Relaxed structures: Im-3m Nb(110) on P-421m BaTe3(100)

9 cells of Nb(110) on 2 of BaTe3(100), with [1-12] along [010]; the film is strained by +3.4% and −1.2% in the plane and −1.7% along its normal. The learned potential PET-MAD placed the film on the substrate, for up to three pairs of terminations. DFT then relaxed up to 6 Å on each side of the interface, with the rest of the substrate held and the rest of the film rigid, and the same atoms of each slab alone.

The strained slab of Im-3m Nb(110) alone (Nb45), relaxed in r2SCAN+rVV10:
45
Lattice="0 7.9709 0 -8.8528 0 0 0 0 22.4" pbc="T T F"
Nb -7.467 2.537 6.683
Nb -4.516 2.537 6.683
Nb -1.565 2.537 6.683
Nb -6.483 5.194 6.683
Nb -3.532 5.194 6.683
Nb -0.581 5.194 6.683
Nb -8.45 7.851 6.683
Nb -5.499 7.851 6.683
Nb -2.548 7.851 6.683
Nb -6.483 1.208 8.911
Nb -3.532 1.208 8.911
Nb -0.581 1.208 8.911
Nb -8.45 3.865 8.911
Nb -5.499 3.865 8.911
Nb -2.549 3.865 8.911
Nb -7.467 6.522 8.911
Nb -4.516 6.522 8.911
Nb -1.565 6.522 8.911
Nb -7.466 2.537 11.195
Nb -4.516 2.537 11.195
Nb -1.565 2.537 11.195
Nb -6.483 5.194 11.195
Nb -3.532 5.194 11.195
Nb -0.581 5.194 11.195
Nb -8.45 7.851 11.195
Nb -5.499 7.851 11.195
Nb -2.548 7.851 11.195
Nb -6.48 1.21 13.505
Nb -3.529 1.21 13.505
Nb -0.579 1.21 13.505
Nb -8.448 3.867 13.505
Nb -5.497 3.867 13.505
Nb -2.546 3.867 13.505
Nb -7.464 6.524 13.505
Nb -4.513 6.524 13.505
Nb -1.562 6.524 13.505
Nb -7.463 2.538 15.696
Nb -4.512 2.538 15.696
Nb -1.561 2.538 15.696
Nb -6.479 5.195 15.696
Nb -3.528 5.195 15.696
Nb -0.577 5.195 15.696
Nb -8.446 7.852 15.696
Nb -5.495 7.852 15.696
Nb -2.544 7.852 15.696
